Relaxed structures from a DFT study of the reaction HfCl3* → HfCl2* + Cl* (further dissociation; following HfCl4 → HfCl3* + Cl*; the grafted Hf is bonded to three N of the surface) on bare β-Si3N4(0001)

They can include metastable forms and reference structures, such as a clean host or a free molecule. Learned potentials proposed many of the starting structures, and made any amorphous part.

A slab (Cl4H18HfN60Si45), relaxed in r2SCAN+rVV10 with the first 60 atoms held:
128
Lattice="13.1581 0 0 -6.5791 11.3953 0 0 0 22.5" pbc="T T F"
H 10.907 0.976 6
H 6.859 1.361 6
H 1.971 1.461 6
H 4.328 4.775 6
H 0.28 5.159 6
H 8.55 5.26 6
H -2.251 8.573 6
H 6.859 8.958 6
H 1.971 9.058 6
H 4.546 1.866 6.36
H -0.657 2.727 6.36
H 9.269 3.005 6.359
H -2.033 5.664 6.36
H 5.922 6.525 6.36
H 2.689 6.803 6.359
H 4.546 9.463 6.36
H -0.657 10.323 6.36
H -3.89 10.602 6.359
N 8.772 0 7.197
Si 10.487 0.212 7.197
Si 7.731 1.379 7.197
Si 1.52 2.207 7.197
N -0.203 2.392 7.197
N 4.609 2.426 7.197
N 8.752 2.779 7.197
N 2.193 3.798 7.197
Si 3.908 4.011 7.197
Si 1.152 5.177 7.197
Si 8.099 6.006 7.197
N -1.97 6.225 7.197
N 6.376 6.191 7.197
N 2.173 6.577 7.197
N -4.386 7.597 7.197
Si -2.672 7.809 7.197
Si 7.731 8.975 7.197
Si 1.52 9.804 7.197
N -0.203 9.989 7.197
N 4.609 10.023 7.197
N -4.406 10.375 7.197
N 4.386 0 8.649
N 10.985 1.02 8.649
N 1.97 1.372 8.649
N 6.783 1.406 8.649
Si 5.059 1.591 8.649
Si -1.152 2.42 8.649
Si 9.251 3.586 8.649
N -2.193 3.799 8.649
N 4.406 4.818 8.649
N 0.203 5.205 8.649
N 8.549 5.171 8.649
Si -1.52 5.389 8.649
Si 5.427 6.218 8.649
Si 2.672 7.384 8.649
N 4.386 7.597 8.649
N -2.173 8.617 8.649
N 1.97 8.969 8.649
N 6.782 9.003 8.649
Si 5.059 9.188 8.649
Si -1.152 10.017 8.649
Si -3.908 11.183 8.649
N 8.781 0.014 10.118
Si 10.496 0.226 10.126
Si 7.737 1.407 10.08
Si 1.488 2.194 10.082
N -0.237 2.369 10.116
N 4.657 2.405 10.117
N 8.745 2.826 10.119
N 2.193 3.797 10.134
Si 3.934 3.955 10.104
Si 1.156 5.171 10.072
Si 8.101 6.012 10.072
N -1.929 6.209 10.121
N 6.371 6.183 10.073
N 2.176 6.577 10.067
N -4.387 7.598 10.131
Si -2.647 7.792 10.08
Si 7.764 9.026 10.1
Si 1.475 9.828 10.089
N -0.236 9.964 10.108
N 4.614 10.023 10.068
N -4.408 10.424 10.116
N 6.812 1.306 11.535
N 2.053 1.438 11.533
Si 5.424 6.136 11.496
Si 2.6 7.433 11.479
N -2.264 8.649 11.532
N 1.961 8.996 11.539
Si 5.114 9.23 11.483
N -2.194 3.799 11.601
N 4.4 4.789 11.569
N 8.482 5.227 11.595
N 0.291 5.266 11.595
N 4.388 7.584 11.583
N 6.807 9.014 11.566
N -2.181 11.392 11.614
N 11.026 0.901 11.655
Si 5.083 1.58 11.667
Si -1.162 2.389 11.669
Si 9.236 3.601 11.666
Si -1.493 5.388 11.666
Si -1.149 10.012 11.661
Si -3.891 11.197 11.663
Si 7.981 1.386 12.767
Si 1.421 2.4 12.772
Si 1.498 5.257 12.793
Si 7.88 6.269 12.788
Si -2.734 7.613 12.781
N -0.153 2.536 12.994
N 8.746 2.775 13.026
Si 4.053 3.883 13.044
N -1.989 6.217 13.034
N 6.248 6.45 12.958
N 2.447 6.601 12.963
Si 7.796 9.153 13.021
N 4.445 9.728 12.957
Si 1.369 9.818 12.979
N -0.241 9.874 13.047
N 4.715 2.417 13.057
N -4.445 10.473 13.056
Si 3.953 11.389 13.093
N 2.282 3.823 13.244
N -4.405 7.653 13.239
N 2.196 11.333 13.183
Hf 4.377 7.735 13.725
Cl 11.232 0.76 14.83
Cl 4.442 5.138 14.827
Cl 2.289 8.817 14.851
Cl 6.528 8.839 14.852

A slab (Cl4H18HfN60Si45), relaxed in r2SCAN+rVV10 with the first 60 atoms held:
128
Lattice="13.1581 0 0 -6.5791 11.3953 0 0 0 22.5" pbc="T T F"
H 10.907 0.976 6
H 6.859 1.361 6
H 1.971 1.461 6
H 4.328 4.775 6
H 0.28 5.159 6
H 8.55 5.26 6
H -2.251 8.573 6
H 6.859 8.958 6
H 1.971 9.058 6
H 4.546 1.866 6.36
H -0.657 2.727 6.36
H 9.269 3.005 6.359
H -2.033 5.664 6.36
H 5.922 6.525 6.36
H 2.689 6.803 6.359
H 4.546 9.463 6.36
H -0.657 10.323 6.36
H -3.89 10.602 6.359
N 8.772 0 7.197
Si 10.487 0.212 7.197
Si 7.731 1.379 7.197
Si 1.52 2.207 7.197
N -0.203 2.392 7.197
N 4.609 2.426 7.197
N 8.752 2.779 7.197
N 2.193 3.798 7.197
Si 3.908 4.011 7.197
Si 1.152 5.177 7.197
Si 8.099 6.006 7.197
N -1.97 6.225 7.197
N 6.376 6.191 7.197
N 2.173 6.577 7.197
N -4.386 7.597 7.197
Si -2.672 7.809 7.197
Si 7.731 8.975 7.197
Si 1.52 9.804 7.197
N -0.203 9.989 7.197
N 4.609 10.023 7.197
N -4.406 10.375 7.197
N 4.386 0 8.649
N 10.985 1.02 8.649
N 1.97 1.372 8.649
N 6.783 1.406 8.649
Si 5.059 1.591 8.649
Si -1.152 2.42 8.649
Si 9.251 3.586 8.649
N -2.193 3.799 8.649
N 4.406 4.818 8.649
N 0.203 5.205 8.649
N 8.549 5.171 8.649
Si -1.52 5.389 8.649
Si 5.427 6.218 8.649
Si 2.672 7.384 8.649
N 4.386 7.597 8.649
N -2.173 8.617 8.649
N 1.97 8.969 8.649
N 6.782 9.003 8.649
Si 5.059 9.188 8.649
Si -1.152 10.017 8.649
Si -3.908 11.183 8.649
N 8.784 0.007 10.115
Si 10.501 0.219 10.128
Si 7.751 1.403 10.072
Si 1.478 2.191 10.082
N -0.241 2.373 10.118
N 4.652 2.405 10.111
N 8.747 2.828 10.118
N 2.188 3.794 10.131
Si 3.919 3.95 10.057
Si 1.157 5.182 10.077
Si 8.09 6.012 10.077
N -1.924 6.211 10.12
N 6.357 6.173 10.091
N 2.183 6.579 10.078
N 8.767 7.596 10.121
Si -2.653 7.791 10.078
Si 7.754 9.02 10.107
Si 1.478 9.817 10.099
N -0.235 9.959 10.105
N 4.618 10.018 10.078
N -4.418 10.425 10.112
N 6.823 1.319 11.525
N 2.049 1.441 11.539
N 4.378 4.779 11.528
Si 5.411 6.148 11.531
Si 2.62 7.429 11.506
N -2.276 8.645 11.531
Si 5.1 9.223 11.511
N 11.019 0.919 11.649
Si 5.109 1.545 11.629
N 10.957 3.81 11.599
N 8.471 5.234 11.6
N 0.295 5.255 11.605
N 4.39 7.58 11.611
N 1.954 8.985 11.552
N 6.801 8.996 11.574
N -2.183 11.387 11.58
Si -1.178 2.399 11.663
Si 9.226 3.614 11.667
Si -1.495 5.395 11.668
Si -1.152 10 11.653
Si -3.891 11.189 11.65
Si 7.988 1.4 12.765
Si 1.397 2.363 12.796
Si 3.953 3.737 12.811
Si 1.491 5.261 12.812
Si 7.846 6.246 12.815
Si -2.757 7.605 12.775
N -0.169 2.561 12.997
N 8.727 2.8 13.029
N -1.984 6.224 13.035
N 6.205 6.355 13.029
N 2.472 6.568 12.988
Si 7.791 9.159 13.029
Si 1.361 9.828 12.993
N 4.449 9.769 12.974
N -0.252 9.903 13.033
N -4.434 10.472 13.041
Si 10.527 0.015 13.095
N 4.699 2.354 13.053
N 8.731 7.637 13.226
N 2.191 11.353 13.164
N 2.284 3.805 13.272
Hf 4.369 7.784 13.85
Cl 11.196 0.818 14.83
Cl 2.163 8.871 14.801
Cl 6.593 8.935 14.825
Cl 4.326 6.444 15.798

A slab (Cl4H18HfN60Si45), relaxed in r2SCAN+rVV10 with the first 60 atoms held:
128
Lattice="13.1581 0 0 -6.5791 11.3953 0 0 0 22.5" pbc="T T F"
H 10.907 0.976 6
H 6.859 1.361 6
H 1.971 1.461 6
H 4.328 4.775 6
H 0.28 5.159 6
H 8.55 5.26 6
H -2.251 8.573 6
H 6.859 8.958 6
H 1.971 9.058 6
H 4.546 1.866 6.36
H -0.657 2.727 6.36
H 9.268 3.005 6.359
H -2.033 5.664 6.36
H 5.922 6.525 6.36
H 2.69 6.803 6.359
H 4.546 9.463 6.36
H -0.657 10.323 6.36
H -3.89 10.602 6.359
N 8.772 0 7.197
Si 10.487 0.212 7.197
Si 7.731 1.378 7.197
Si 1.52 2.207 7.197
N -0.203 2.392 7.197
N 4.609 2.426 7.197
N 8.752 2.779 7.197
N 2.193 3.798 7.197
Si 3.908 4.011 7.197
Si 1.152 5.177 7.197
Si 8.099 6.006 7.197
N -1.97 6.225 7.197
N 6.376 6.19 7.197
N 2.173 6.577 7.197
N -4.386 7.597 7.197
Si -2.672 7.809 7.197
Si 7.731 8.975 7.197
Si 1.52 9.804 7.197
N -0.203 9.989 7.197
N 4.609 10.023 7.197
N -4.406 10.375 7.197
N 4.386 0 8.649
N 10.985 1.02 8.649
N 1.97 1.372 8.649
N 6.782 1.406 8.649
Si 5.059 1.591 8.649
Si -1.152 2.42 8.649
Si 9.251 3.586 8.649
N -2.193 3.798 8.649
N 4.406 4.818 8.649
N 0.203 5.205 8.649
N 8.549 5.171 8.649
Si -1.52 5.39 8.649
Si 5.427 6.218 8.649
Si 2.672 7.384 8.649
N 4.386 7.597 8.649
N -2.173 8.617 8.649
N 1.97 8.969 8.649
N 6.782 9.003 8.649
Si 5.059 9.188 8.649
Si -1.152 10.017 8.649
Si -3.908 11.183 8.649
Si 10.458 0.208 10.08
Si 7.729 1.395 10.073
Si 1.529 2.222 10.084
N -0.207 2.348 10.108
N 4.633 2.411 10.109
N 8.743 2.81 10.108
N 2.215 3.814 10.113
Si 3.942 3.993 10.076
Si 1.184 5.207 10.062
Si 8.074 5.989 10.073
N -1.923 6.207 10.121
N 6.352 6.158 10.112
N 2.173 6.622 10.113
N 8.776 7.572 10.102
Si -2.661 7.778 10.067
Si 7.741 8.958 10.08
Si 1.482 9.791 10.127
N -0.244 9.958 10.117
N 4.653 10.042 10.105
N -4.446 10.398 10.104
N 2.17 11.392 10.099
N 10.809 1.1 11.526
N 6.746 1.333 11.517
N 2.12 1.467 11.526
N 4.364 4.862 11.539
N 0.237 5.074 11.524
N 8.654 5.203 11.527
N -2.299 8.651 11.525
N 6.803 8.81 11.529
Si 5.022 1.568 11.637
Si -1.158 2.354 11.579
Si 9.271 3.556 11.641
Si -1.48 5.365 11.635
Si 5.44 6.25 11.643
Si 2.672 7.44 11.635
N 2.019 9.038 11.597
Si 5.107 9.21 11.574
Si -3.95 11.201 11.578
N -2.144 3.764 11.674
N 4.399 7.649 11.656
Si -1.155 9.997 11.655
N -2.247 11.361 11.66
Si 7.889 1.42 12.757
Si 3.864 3.836 12.785
Si 1.374 5.27 12.753
Si 8.001 6.122 12.78
Si -2.618 7.573 12.778
Si 10.358 0.205 12.937
N -0.099 1.899 12.9
Si 7.778 8.893 12.947
N 4.964 10.363 12.881
N -4.879 10.516 12.9
Si 1.567 2.241 12.956
N 4.569 2.417 13.025
N 8.715 2.777 13.017
N -1.847 6.197 13.043
N 6.418 6.217 13.018
N 2.248 6.567 12.997
N -0.285 9.864 13.04
Si 1.342 9.755 13.072
N 2.105 11.372 13.138
N 2.176 3.832 13.218
N -4.288 7.569 13.216
Hf 6.545 11.378 13.755
Cl 2.151 8.965 14.792
Cl 10.973 0.984 14.886
Cl 1.961 1.355 14.888
Cl 6.779 8.977 14.864

A slab (Cl4H18HfN60Si45), relaxed in r2SCAN+rVV10 with the first 60 atoms held:
128
Lattice="13.1581 0 0 -6.5791 11.3953 0 0 0 22.5" pbc="T T F"
H 10.907 0.976 6
H 6.859 1.361 6
H 1.971 1.461 6
H 4.328 4.775 6
H 0.28 5.159 6
H 8.55 5.26 6
H -2.251 8.573 6
H 6.859 8.958 6
H 1.971 9.058 6
H 4.546 1.866 6.36
H -0.657 2.727 6.36
H 9.268 3.005 6.359
H -2.033 5.664 6.36
H 5.922 6.525 6.36
H 2.69 6.803 6.359
H 4.546 9.463 6.36
H -0.657 10.323 6.36
H -3.89 10.602 6.359
N 8.772 0 7.197
Si 10.487 0.212 7.197
Si 7.731 1.378 7.197
Si 1.52 2.207 7.197
N -0.203 2.392 7.197
N 4.609 2.426 7.197
N 8.752 2.779 7.197
N 2.193 3.798 7.197
Si 3.908 4.011 7.197
Si 1.152 5.177 7.197
Si 8.099 6.006 7.197
N -1.97 6.225 7.197
N 6.376 6.19 7.197
N 2.173 6.577 7.197
N -4.386 7.597 7.197
Si -2.672 7.809 7.197
Si 7.731 8.975 7.197
Si 1.52 9.804 7.197
N -0.203 9.989 7.197
N 4.609 10.023 7.197
N -4.406 10.375 7.197
N 4.386 0 8.649
N 10.985 1.02 8.649
N 1.97 1.372 8.649
N 6.782 1.406 8.649
Si 5.059 1.591 8.649
Si -1.152 2.42 8.649
Si 9.251 3.586 8.649
N -2.193 3.798 8.649
N 4.406 4.818 8.649
N 0.203 5.205 8.649
N 8.549 5.171 8.649
Si -1.52 5.39 8.649
Si 5.427 6.218 8.649
Si 2.672 7.384 8.649
N 4.386 7.597 8.649
N -2.173 8.617 8.649
N 1.97 8.969 8.649
N 6.782 9.003 8.649
Si 5.059 9.188 8.649
Si -1.152 10.017 8.649
Si -3.908 11.183 8.649
Si 1.489 2.194 10.038
Si 10.515 0.233 10.121
Si 7.701 1.439 10.109
N -0.209 2.424 10.08
N 4.603 2.407 10.087
N 8.758 2.823 10.125
Si 3.957 4.007 10.142
Si 1.177 5.192 10.08
Si 8.069 5.981 10.081
N -1.941 6.221 10.11
N 6.353 6.168 10.103
N 2.177 6.6 10.102
Si -2.68 7.79 10.07
Si 7.725 8.968 10.093
Si 1.522 9.825 10.127
N -0.205 9.986 10.096
N 4.629 10.035 10.089
N -4.374 10.316 10.054
N 8.775 0.063 10.179
N 2.215 3.774 10.208
N 8.746 7.573 10.152
N 1.903 1.195 11.383
N 0.227 5.109 11.524
N 8.663 5.209 11.538
N -2.265 8.666 11.506
Si -3.855 11.071 11.527
N 11.117 1.045 11.607
N 6.668 1.461 11.595
Si 4.893 1.562 11.595
Si -1.028 2.509 11.636
N 4.462 4.799 11.635
Si -1.476 5.416 11.631
Si 5.45 6.247 11.636
Si 2.652 7.442 11.617
N 4.382 7.605 11.594
N 2.045 9.06 11.583
N 6.795 9.094 11.591
Si 5.015 9.177 11.581
Si -1.098 9.985 11.627
N -2.191 11.334 11.6
Si 9.298 3.582 11.65
N -2.131 3.813 11.679
Si 1.964 2.397 12.667
Hf 0.015 0.047 12.762
Si 7.896 1.439 12.777
N 0.189 2.139 12.841
N 3.845 2.349 12.764
Si 1.311 5.338 12.81
Si 8.078 6.206 12.768
Si -2.557 7.634 12.805
N 6.51 6.456 12.929
N 4.794 10.243 12.864
N -4.662 10.495 12.928
Si 10.38 0.19 13.024
N 8.786 2.759 13.007
N -1.807 6.241 13.049
N 2.171 6.657 12.992
N -0.257 9.861 13.027
Si 3.881 4.036 13.091
Si 7.815 8.934 13.066
Si 1.376 9.76 13.08
N 8.686 0.006 13.156
N 2.131 3.972 13.331
N -4.217 7.621 13.255
Cl 11.263 1.022 14.725
Cl 4.822 4.607 14.777
Cl 2.148 8.998 14.817
Cl 6.762 9.185 14.82

A slab (Cl4H18HfN60Si45), relaxed in r2SCAN+rVV10 with the first 60 atoms held:
128
Lattice="13.1581 0 0 -6.5791 11.3953 0 0 0 22.5" pbc="T T F"
H 10.907 0.976 6
H 6.859 1.361 6
H 1.971 1.461 6
H 4.328 4.775 6
H 0.28 5.159 6
H 8.55 5.26 6
H -2.251 8.573 6
H 6.859 8.958 6
H 1.971 9.058 6
H 4.546 1.866 6.36
H -0.657 2.727 6.36
H 9.268 3.005 6.359
H -2.033 5.664 6.36
H 5.922 6.525 6.36
H 2.69 6.803 6.359
H 4.546 9.463 6.36
H -0.657 10.323 6.36
H -3.89 10.602 6.359
N 8.772 0 7.197
Si 10.487 0.212 7.197
Si 7.731 1.378 7.197
Si 1.52 2.207 7.197
N -0.203 2.392 7.197
N 4.609 2.426 7.197
N 8.752 2.779 7.197
N 2.193 3.798 7.197
Si 3.908 4.011 7.197
Si 1.152 5.177 7.197
Si 8.099 6.006 7.197
N -1.97 6.225 7.197
N 6.376 6.19 7.197
N 2.173 6.577 7.197
N -4.386 7.597 7.197
Si -2.672 7.809 7.197
Si 7.731 8.975 7.197
Si 1.52 9.804 7.197
N -0.203 9.989 7.197
N 4.609 10.023 7.197
N -4.406 10.375 7.197
N 4.386 0 8.649
N 10.985 1.02 8.649
N 1.97 1.372 8.649
N 6.782 1.406 8.649
Si 5.059 1.591 8.649
Si -1.152 2.42 8.649
Si 9.251 3.586 8.649
N -2.193 3.798 8.649
N 4.406 4.818 8.649
N 0.203 5.205 8.649
N 8.549 5.171 8.649
Si -1.52 5.39 8.649
Si 5.427 6.218 8.649
Si 2.672 7.384 8.649
N 4.386 7.597 8.649
N -2.173 8.617 8.649
N 1.97 8.969 8.649
N 6.782 9.003 8.649
Si 5.059 9.188 8.649
Si -1.152 10.017 8.649
Si -3.908 11.183 8.649
N 8.761 0.001 10.096
Si 10.449 0.23 10.099
Si 7.737 1.399 10.073
Si 1.552 2.219 10.103
N -0.208 2.263 10.121
N 4.628 2.401 10.108
N 8.756 2.811 10.107
N 2.211 3.802 10.115
Si 3.94 3.985 10.078
Si 1.172 5.195 10.066
Si 8.067 5.994 10.075
N -1.922 6.231 10.105
N 6.345 6.168 10.111
N 2.152 6.608 10.097
N 8.768 7.582 10.106
Si -2.662 7.794 10.073
Si 7.725 8.939 10.099
Si 1.498 9.787 10.128
N -0.223 9.945 10.1
N 4.733 10.085 10.123
N -4.521 10.443 10.117
N 6.792 1.333 11.519
N 4.343 4.821 11.545
N 0.206 5.036 11.51
N 8.629 5.24 11.533
N -2.307 8.691 11.516
N 10.975 1.056 11.55
N 2.011 1.354 11.553
Si 5.083 1.58 11.639
Si -1.181 2.495 11.625
Si 9.226 3.602 11.646
N -2.197 3.839 11.644
Si -1.497 5.422 11.632
Si 5.421 6.188 11.647
Si 2.627 7.394 11.631
N 4.356 7.563 11.628
N 2.069 9.029 11.573
N 6.755 8.966 11.557
Si 4.99 9.119 11.628
Si -3.821 11.153 11.618
N -2.157 11.367 11.625
Si -1.095 9.984 11.651
Hf 6.556 11.382 11.748
Si 1.354 5.196 12.75
Si 7.95 1.408 12.762
N -0.129 1.931 12.82
Si 3.833 3.783 12.792
Si 7.974 6.176 12.788
Si -2.672 7.618 12.775
N 4.969 10.324 12.811
N -4.831 10.529 12.819
N 4.604 2.4 13.012
N 8.705 2.807 13.003
N 6.39 6.196 13.005
N -1.86 6.262 13.023
N 2.18 6.528 12.978
N -0.211 9.858 13.016
Si 10.482 0.211 13.108
Si 1.512 2.132 13.113
Si 7.709 8.996 13.109
Si 1.42 9.775 13.065
N 2.185 11.377 13.1
N 2.155 3.766 13.192
N -4.332 7.621 13.193
Cl 2.243 8.954 14.749
Cl 10.926 1.107 14.869
Cl 2.064 1.333 14.886
Cl 6.724 8.901 14.87

A slab (Cl4H18HfN60Si45), relaxed in r2SCAN+rVV10 with the first 60 atoms held:
128
Lattice="13.1581 0 0 -6.5791 11.3953 0 0 0 22.5" pbc="T T F"
H 10.907 0.976 6
H 6.859 1.361 6
H 1.971 1.461 6
H 4.328 4.775 6
H 0.28 5.159 6
H 8.55 5.26 6
H -2.251 8.573 6
H 6.859 8.958 6
H 1.971 9.058 6
H 4.546 1.866 6.36
H -0.657 2.727 6.36
H 9.268 3.005 6.359
H -2.033 5.664 6.36
H 5.922 6.525 6.36
H 2.69 6.803 6.359
H 4.546 9.463 6.36
H -0.657 10.323 6.36
H -3.89 10.602 6.359
N 8.772 0 7.197
Si 10.487 0.212 7.197
Si 7.731 1.378 7.197
Si 1.52 2.207 7.197
N -0.203 2.392 7.197
N 4.609 2.426 7.197
N 8.752 2.779 7.197
N 2.193 3.798 7.197
Si 3.908 4.011 7.197
Si 1.152 5.177 7.197
Si 8.099 6.006 7.197
N -1.97 6.225 7.197
N 6.376 6.19 7.197
N 2.173 6.577 7.197
N -4.386 7.597 7.197
Si -2.672 7.809 7.197
Si 7.731 8.975 7.197
Si 1.52 9.804 7.197
N -0.203 9.989 7.197
N 4.609 10.023 7.197
N -4.406 10.375 7.197
N 4.386 0 8.649
N 10.985 1.02 8.649
N 1.97 1.372 8.649
N 6.782 1.406 8.649
Si 5.059 1.591 8.649
Si -1.152 2.42 8.649
Si 9.251 3.586 8.649
N -2.193 3.798 8.649
N 4.406 4.818 8.649
N 0.203 5.205 8.649
N 8.549 5.171 8.649
Si -1.52 5.39 8.649
Si 5.427 6.218 8.649
Si 2.672 7.384 8.649
N 4.386 7.597 8.649
N -2.173 8.617 8.649
N 1.97 8.969 8.649
N 6.782 9.003 8.649
Si 5.059 9.188 8.649
Si -1.152 10.017 8.649
Si -3.908 11.183 8.649
Si 10.485 0.203 10.028
Si 1.221 5.134 10.026
Si 7.694 1.435 10.14
Si 1.499 2.177 10.105
N -0.204 2.399 10.076
N 4.621 2.413 10.089
N 8.752 2.808 10.105
N 2.236 3.738 10.111
Si 3.935 3.992 10.07
Si 8.052 5.941 10.136
N -1.985 6.214 10.121
N 6.33 6.164 10.13
N 2.165 6.582 10.075
Si -2.727 7.784 10.103
Si 7.688 9.01 10.146
Si 1.54 9.815 10.119
N -0.191 10.04 10.101
N 4.582 10.015 10.08
N -4.378 10.374 10.107
N 8.761 0.038 10.18
N 8.707 7.58 10.195
N 10.984 1.127 11.353
N 0.213 4.922 11.352
N 4.235 4.928 11.499
Si -1.417 5.367 11.535
N -2.117 8.583 11.499
Si -1.166 10.054 11.526
N 1.848 1.311 11.61
N 6.702 1.498 11.613
Si 4.96 1.678 11.649
Si -1.133 2.464 11.554
Si 9.308 3.48 11.64
N 8.564 5.086 11.629
Si 2.652 7.364 11.597
N 2.025 8.996 11.559
Si 4.919 9.27 11.646
Si -3.888 11.154 11.618
N 4.397 0.012 11.68
N -2.165 3.846 11.72
Si 5.384 6.235 11.658
N 4.361 7.653 11.671
N 6.712 9.161 11.655
Si 9.995 0.498 12.641
Si 3.524 3.999 12.729
Si -1.154 7.934 12.73
N 9.114 2.199 12.83
Si 0.921 5.466 12.809
Si 7.908 6.153 12.844
N 4.595 10.529 12.837
N -0.245 2.018 12.946
N 4.141 2.51 12.867
N 2.054 6.599 12.922
N -4.592 10.372 12.916
Hf 6.57 11.289 12.926
N 6.304 6.083 13.022
N -0.923 6.312 12.982
N -0.294 9.393 12.952
Si 7.646 1.358 13.058
Si 1.438 2.319 13.071
Si 7.923 8.831 13.073
Si 1.441 9.595 13.088
N 1.892 11.242 13.133
N 1.876 3.982 13.258
N 8.794 7.452 13.323
Cl 6.568 1.707 14.732
Cl 1.752 1.238 14.825
Cl 6.641 9.377 14.754
Cl 2.07 8.84 14.863
